Relaxed structures from a DFT study of SiO adsorbed on Si-terminated MnP-type RhSi(011) (axes b < a < c)

They can include metastable forms and reference structures, such as a clean host or a free molecule. Learned potentials proposed many of the starting structures, and made any amorphous part.

A slab (ORh48Si49), relaxed in rev-vdW-DF2 with the first 48 atoms held:
98
Lattice="13.2151 0 0 -5.5688 11.9845 0 0 0 22.5" pbc="T T F"
Si 12.645 1.027 6
Si 5.431 1.414 6
Si 7.949 4.023 6
Si 0.735 4.41 6
Si 3.253 7.019 6
Si 9.255 7.406 6
Si -1.443 10.016 6
Si 4.559 10.403 6
Rh 10.353 0.718 6.726
Rh 1.421 2.201 6.726
Rh 5.657 3.714 6.726
Rh 9.94 5.197 6.726
Rh 0.961 6.71 6.726
Rh 5.244 8.194 6.726
Rh -3.735 9.707 6.726
Rh 0.548 11.19 6.726
Rh 3.475 0.243 6.992
Rh 7.711 1.756 6.992
Rh -1.221 3.239 6.992
Rh 3.015 4.752 6.992
Rh 7.298 6.235 6.992
Rh -1.681 7.748 6.992
Rh 2.602 9.231 6.992
Rh 6.838 10.744 6.992
Si 3.701 2.543 7.718
Si 9.702 2.93 7.718
Si -0.995 5.539 7.718
Si 5.006 5.926 7.718
Si 7.524 8.535 7.718
Si 0.31 8.922 7.718
Si 2.828 11.531 7.718
Si -4.386 11.918 7.718
Si 0.161 2.173 8.795
Si 6.162 2.559 8.795
Si 8.68 5.169 8.795
Si 1.466 5.556 8.795
Si 3.984 8.165 8.795
Si -3.23 8.552 8.795
Si -0.712 11.161 8.795
Si 5.289 11.548 8.795
Rh 6.848 0.35 9.521
Rh 11.084 1.863 9.521
Rh 2.152 3.346 9.521
Rh 6.388 4.859 9.521
Rh -2.544 6.343 9.521
Rh 1.692 7.856 9.521
Rh 5.975 9.339 9.521
Rh -3.004 10.852 9.521
Rh 4.215 1.398 9.738
Rh 8.438 2.917 9.726
Rh -0.474 4.391 9.732
Rh 3.747 5.914 9.736
Rh 8.05 7.391 9.737
Rh -0.952 8.912 9.732
Rh 3.351 10.381 9.726
Rh 7.569 11.905 9.727
Si 9.118 0.722 10.473
Si 1.898 1.089 10.528
Si 4.433 3.703 10.488
Si 10.44 4.077 10.473
Si -0.271 6.707 10.473
Si 5.759 7.072 10.484
Si 8.254 9.699 10.484
Si 1.055 10.074 10.486
Si 11.672 0.801 11.624
Si 0.961 3.457 11.633
Si 5.615 0.471 11.671
Si 7.035 3.784 11.668
Si 9.451 6.446 11.675
Si 2.326 6.792 11.667
Si 4.749 9.434 11.654
Si -2.382 9.793 11.667
Rh 3.29 0.194 12.277
Rh 7.729 1.568 12.276
Rh -1.306 3.143 12.285
Rh 3.027 4.579 12.284
Rh 7.16 6.159 12.265
Rh -1.682 7.572 12.268
Rh 2.44 9.155 12.264
Rh 6.841 10.582 12.254
Rh 4.138 11.601 12.424
Rh 5.029 2.645 12.508
Rh 9.268 4.116 12.501
Rh 0.328 5.634 12.472
Rh 4.555 7.157 12.508
Rh 8.841 8.64 12.507
Rh -0.159 10.165 12.505
Rh 0.691 1.186 12.742
Si 5.266 4.947 13.044
Si -1.978 5.33 13.044
Si 0.546 7.941 13.033
Si 2.748 2.36 13.081
Si 6.544 8.343 13.052
Si -4.155 10.935 13.07
Si 1.85 11.338 13.053
Si 9.93 1.907 13.272
Si -0.883 1.975 14.347
O 10.734 1.644 14.764

A slab (ORh48Si49), relaxed in rev-vdW-DF2 with the first 48 atoms held:
98
Lattice="13.2151 0 0 -5.5688 11.9845 0 0 0 22.5" pbc="T T F"
Si 12.645 1.027 6
Si 5.431 1.414 6
Si 7.949 4.023 6
Si 0.735 4.41 6
Si 3.253 7.019 6
Si 9.255 7.406 6
Si -1.443 10.016 6
Si 4.559 10.403 6
Rh 10.353 0.718 6.726
Rh 1.421 2.201 6.726
Rh 5.657 3.714 6.726
Rh 9.94 5.197 6.726
Rh 0.961 6.71 6.726
Rh 5.244 8.194 6.726
Rh -3.735 9.707 6.726
Rh 0.548 11.19 6.726
Rh 3.475 0.243 6.992
Rh 7.711 1.756 6.992
Rh -1.221 3.239 6.992
Rh 3.015 4.752 6.992
Rh 7.298 6.235 6.992
Rh -1.681 7.748 6.992
Rh 2.602 9.231 6.992
Rh 6.838 10.744 6.992
Si 3.701 2.543 7.718
Si 9.702 2.93 7.718
Si -0.995 5.539 7.718
Si 5.006 5.926 7.718
Si 7.524 8.535 7.718
Si 0.31 8.922 7.718
Si 2.828 11.531 7.718
Si -4.386 11.918 7.718
Si 0.161 2.173 8.795
Si 6.162 2.559 8.795
Si 8.68 5.169 8.795
Si 1.466 5.556 8.795
Si 3.984 8.165 8.795
Si -3.23 8.552 8.795
Si -0.712 11.161 8.795
Si 5.289 11.548 8.795
Rh 6.848 0.35 9.521
Rh 11.084 1.863 9.521
Rh 2.152 3.346 9.521
Rh 6.388 4.859 9.521
Rh -2.544 6.343 9.521
Rh 1.692 7.856 9.521
Rh 5.975 9.339 9.521
Rh -3.004 10.852 9.521
Rh 4.223 1.395 9.714
Rh 8.444 2.922 9.736
Rh -0.471 4.399 9.74
Rh 3.749 5.914 9.735
Rh 8.058 7.397 9.735
Rh 3.35 10.384 9.735
Rh 7.572 11.909 9.737
Rh -0.95 8.9 9.794
Si 9.13 0.706 10.485
Si 1.926 1.092 10.499
Si 4.429 3.701 10.486
Si 10.457 4.085 10.486
Si -0.276 6.692 10.509
Si 5.763 7.078 10.487
Si 8.24 9.709 10.497
Si 1.055 10.077 10.498
Si -2.418 9.837 11.548
Si 2.34 6.783 11.64
Si 5.624 0.454 11.67
Si 11.73 0.784 11.676
Si 0.93 3.463 11.676
Si 7.024 3.801 11.667
Si 9.492 6.467 11.665
Si 4.769 9.467 11.667
Rh 3.347 0.198 12.227
Rh 7.713 1.577 12.267
Rh -1.366 3.164 12.271
Rh 3.019 4.582 12.273
Rh 7.162 6.177 12.27
Rh 2.437 9.18 12.254
Rh 6.882 10.561 12.305
Rh 0.731 1.15 12.53
Rh 5.03 2.652 12.501
Rh 9.254 4.167 12.504
Rh 0.305 5.661 12.529
Rh 4.556 7.177 12.507
Rh -1.71 7.633 12.544
Rh 8.894 8.627 12.482
Rh 4.147 11.629 12.51
Rh -0.209 10.124 12.664
Si 9.946 1.95 13.029
Si 5.257 4.957 13.035
Si 2.725 2.332 13.059
Si -1.978 5.322 13.113
Si 0.649 7.917 13.076
Si 6.573 8.346 13.058
Si 1.832 11.336 13.077
Si -4.138 10.969 13.303
Si -2.119 9.469 14.041
O -3.327 10.432 14.725

A slab (ORh48Si49), relaxed in rev-vdW-DF2 with the first 48 atoms held:
98
Lattice="13.2151 0 0 -5.5688 11.9845 0 0 0 22.5" pbc="T T F"
Si 12.645 1.027 6
Si 5.431 1.414 6
Si 7.949 4.023 6
Si 0.735 4.41 6
Si 3.253 7.019 6
Si 9.255 7.406 6
Si -1.443 10.016 6
Si 4.559 10.403 6
Rh 10.353 0.718 6.726
Rh 1.421 2.201 6.726
Rh 5.657 3.714 6.726
Rh 9.94 5.197 6.726
Rh 0.961 6.71 6.726
Rh 5.244 8.194 6.726
Rh -3.735 9.707 6.726
Rh 0.548 11.19 6.726
Rh 3.475 0.243 6.992
Rh 7.711 1.756 6.992
Rh -1.221 3.239 6.992
Rh 3.015 4.752 6.992
Rh 7.298 6.235 6.992
Rh -1.681 7.748 6.992
Rh 2.602 9.231 6.992
Rh 6.838 10.744 6.992
Si 3.701 2.543 7.718
Si 9.702 2.93 7.718
Si -0.995 5.539 7.718
Si 5.006 5.926 7.718
Si 7.524 8.535 7.718
Si 0.31 8.922 7.718
Si 2.828 11.531 7.718
Si -4.386 11.918 7.718
Si 0.161 2.173 8.795
Si 6.162 2.559 8.795
Si 8.68 5.169 8.795
Si 1.466 5.556 8.795
Si 3.984 8.165 8.795
Si -3.23 8.552 8.795
Si -0.712 11.161 8.795
Si 5.289 11.548 8.795
Rh 6.848 0.35 9.521
Rh 11.084 1.863 9.521
Rh 2.152 3.346 9.521
Rh 6.388 4.859 9.521
Rh -2.544 6.343 9.521
Rh 1.692 7.856 9.521
Rh 5.975 9.339 9.521
Rh -3.004 10.852 9.521
Rh 4.226 1.4 9.735
Rh 8.449 2.938 9.735
Rh -0.467 4.396 9.73
Rh 3.751 5.918 9.736
Rh -0.949 8.911 9.713
Rh 3.353 10.387 9.737
Rh 7.567 11.911 9.735
Rh 8.03 7.37 9.786
Si 9.123 0.716 10.49
Si 1.928 1.089 10.481
Si 4.423 3.714 10.485
Si 10.479 4.09 10.467
Si -0.256 6.699 10.492
Si 5.756 7.059 10.517
Si 8.249 9.704 10.487
Si 1.058 10.069 10.485
Si 6.969 3.83 11.634
Si 9.481 6.451 11.641
Si 5.624 0.473 11.671
Si 11.702 0.83 11.67
Si 0.898 3.482 11.677
Si 2.329 6.799 11.681
Si 4.757 9.46 11.665
Si -2.374 9.796 11.654
Rh -1.663 7.6 12.213
Rh 3.32 0.186 12.264
Rh 7.702 1.584 12.264
Rh -1.416 3.204 12.283
Rh 3.009 4.595 12.272
Rh 2.46 9.159 12.269
Rh 6.844 10.596 12.274
Rh 0.714 1.184 12.501
Rh 5.009 2.656 12.502
Rh 9.162 4.113 12.466
Rh 0.3 5.643 12.524
Rh 4.598 7.158 12.544
Rh 8.851 8.646 12.499
Rh -0.146 10.162 12.505
Rh 4.152 11.643 12.507
Rh 7.247 6.159 12.649
Si 2.705 2.359 13.037
Si -4.138 10.95 13.035
Si 1.845 11.339 13.043
Si 9.936 1.955 13.089
Si 5.215 4.939 13.104
Si 0.54 7.942 13.056
Si 6.549 8.397 13.087
Si -1.992 5.393 13.271
Si 8.801 5.446 14.371
O 10.412 5.793 14.732

A slab (ORh48Si49), relaxed in rev-vdW-DF2 with the first 48 atoms held:
98
Lattice="13.2151 0 0 -5.5688 11.9845 0 0 0 22.5" pbc="T T F"
Si 12.645 1.027 6
Si 5.431 1.414 6
Si 7.949 4.023 6
Si 0.735 4.41 6
Si 3.253 7.019 6
Si 9.255 7.406 6
Si -1.443 10.016 6
Si 4.559 10.403 6
Rh 10.353 0.718 6.726
Rh 1.421 2.201 6.726
Rh 5.657 3.714 6.726
Rh 9.94 5.197 6.726
Rh 0.961 6.71 6.726
Rh 5.244 8.194 6.726
Rh -3.735 9.707 6.726
Rh 0.548 11.19 6.726
Rh 3.475 0.243 6.992
Rh 7.711 1.756 6.992
Rh -1.221 3.239 6.992
Rh 3.015 4.752 6.992
Rh 7.298 6.235 6.992
Rh -1.681 7.748 6.992
Rh 2.602 9.231 6.992
Rh 6.838 10.744 6.992
Si 3.701 2.543 7.718
Si 9.702 2.93 7.718
Si -0.995 5.539 7.718
Si 5.006 5.926 7.718
Si 7.524 8.535 7.718
Si 0.31 8.922 7.718
Si 2.828 11.531 7.718
Si -4.386 11.918 7.718
Si 0.161 2.173 8.795
Si 6.162 2.559 8.795
Si 8.68 5.169 8.795
Si 1.466 5.556 8.795
Si 3.984 8.165 8.795
Si -3.23 8.552 8.795
Si -0.712 11.161 8.795
Si 5.289 11.548 8.795
Rh 6.848 0.35 9.521
Rh 11.084 1.863 9.521
Rh 2.152 3.346 9.521
Rh 6.388 4.859 9.521
Rh -2.544 6.343 9.521
Rh 1.692 7.856 9.521
Rh 5.975 9.339 9.521
Rh -3.004 10.852 9.521
Rh 4.228 1.4 9.733
Rh -0.464 4.392 9.715
Rh 3.749 5.917 9.735
Rh 8.043 7.384 9.736
Rh -0.949 8.914 9.734
Rh 3.35 10.386 9.728
Rh 7.567 11.909 9.729
Rh 8.444 2.924 9.768
Si 10.479 4.068 10.444
Si 9.128 0.715 10.506
Si 1.928 1.085 10.479
Si 4.418 3.704 10.49
Si -0.267 6.7 10.483
Si 5.751 7.078 10.498
Si 8.252 9.7 10.477
Si 1.057 10.082 10.483
Si 6.972 3.821 11.618
Si 5.634 0.479 11.668
Si 11.683 0.81 11.673
Si 0.916 3.469 11.657
Si 9.435 6.463 11.676
Si 2.318 6.791 11.667
Si 4.74 9.465 11.662
Si -2.377 9.788 11.668
Rh -1.392 3.171 12.222
Rh 3.318 0.18 12.258
Rh 3.015 4.581 12.274
Rh 7.136 6.176 12.291
Rh -1.687 7.568 12.264
Rh 2.443 9.166 12.256
Rh 6.834 10.583 12.255
Rh 7.685 1.63 12.355
Rh 0.709 1.175 12.496
Rh 5.016 2.655 12.523
Rh 9.189 4.144 12.458
Rh 0.318 5.643 12.502
Rh 4.54 7.172 12.519
Rh 8.838 8.647 12.498
Rh -0.153 10.165 12.501
Rh 4.143 11.653 12.502
Si 2.704 2.349 13.04
Si -1.997 5.315 13.037
Si 0.542 7.949 13.037
Si 6.534 8.356 13.046
Si -4.15 10.952 13.035
Si 5.234 4.961 13.075
Si 1.847 11.339 13.064
Si 10.044 1.936 13.283
Si 8.014 2.944 14.383
O 9.492 2.208 14.86

A slab (ORh48Si49), relaxed in rev-vdW-DF2 with the first 48 atoms held:
98
Lattice="13.2151 0 0 -5.5688 11.9845 0 0 0 22.5" pbc="T T F"
Si 12.645 1.027 6
Si 5.431 1.414 6
Si 7.949 4.023 6
Si 0.735 4.41 6
Si 3.253 7.019 6
Si 9.255 7.406 6
Si -1.443 10.016 6
Si 4.559 10.403 6
Rh 10.353 0.718 6.726
Rh 1.421 2.201 6.726
Rh 5.657 3.714 6.726
Rh 9.94 5.197 6.726
Rh 0.961 6.71 6.726
Rh 5.244 8.194 6.726
Rh -3.735 9.707 6.726
Rh 0.548 11.19 6.726
Rh 3.475 0.243 6.992
Rh 7.711 1.756 6.992
Rh -1.221 3.239 6.992
Rh 3.015 4.752 6.992
Rh 7.298 6.235 6.992
Rh -1.681 7.748 6.992
Rh 2.602 9.231 6.992
Rh 6.838 10.744 6.992
Si 3.701 2.543 7.718
Si 9.702 2.93 7.718
Si -0.995 5.539 7.718
Si 5.006 5.926 7.718
Si 7.524 8.535 7.718
Si 0.31 8.922 7.718
Si 2.828 11.531 7.718
Si -4.386 11.918 7.718
Si 0.161 2.173 8.795
Si 6.162 2.559 8.795
Si 8.68 5.169 8.795
Si 1.466 5.556 8.795
Si 3.984 8.165 8.795
Si -3.23 8.552 8.795
Si -0.712 11.161 8.795
Si 5.289 11.548 8.795
Rh 6.848 0.35 9.521
Rh 11.084 1.863 9.521
Rh 2.152 3.346 9.521
Rh 6.388 4.859 9.521
Rh -2.544 6.343 9.521
Rh 1.692 7.856 9.521
Rh 5.975 9.339 9.521
Rh -3.004 10.852 9.521
Rh 4.223 1.393 9.726
Rh 8.441 2.916 9.727
Rh -0.481 4.394 9.738
Rh 3.743 5.913 9.726
Rh 8.045 7.388 9.733
Rh -0.949 8.911 9.736
Rh 3.354 10.387 9.737
Rh 7.567 11.908 9.732
Si 9.127 0.71 10.483
Si 1.928 1.085 10.486
Si 4.423 3.718 10.474
Si 10.416 4.085 10.528
Si -0.263 6.699 10.488
Si 5.744 7.073 10.474
Si 8.248 9.703 10.473
Si 1.063 10.068 10.484
Si 6.977 3.797 11.624
Si 9.48 6.454 11.633
Si 5.622 0.446 11.654
Si 11.707 0.805 11.667
Si 0.92 3.467 11.67
Si 2.339 6.78 11.668
Si 4.755 9.442 11.675
Si -2.369 9.788 11.667
Rh 3.313 0.167 12.264
Rh 7.715 1.594 12.253
Rh -1.406 3.191 12.277
Rh 3.034 4.565 12.277
Rh 7.213 6.139 12.286
Rh -1.669 7.576 12.284
Rh 2.464 9.155 12.265
Rh 6.838 10.569 12.268
Rh 5.011 2.613 12.425
Rh 0.714 1.177 12.505
Rh 0.333 5.642 12.508
Rh 4.572 7.113 12.501
Rh 8.847 8.63 12.473
Rh -0.141 10.154 12.508
Rh 4.146 11.637 12.507
Rh 9.211 4.182 12.743
Si 0.57 7.944 13.044
Si 6.541 8.326 13.044
Si -4.15 10.937 13.033
Si 9.933 1.947 13.07
Si 2.724 2.349 13.053
Si -1.948 5.356 13.081
Si 1.848 11.34 13.052
Si 5.234 4.904 13.272
Si 7.635 4.971 14.347
O 6.038 4.639 14.765
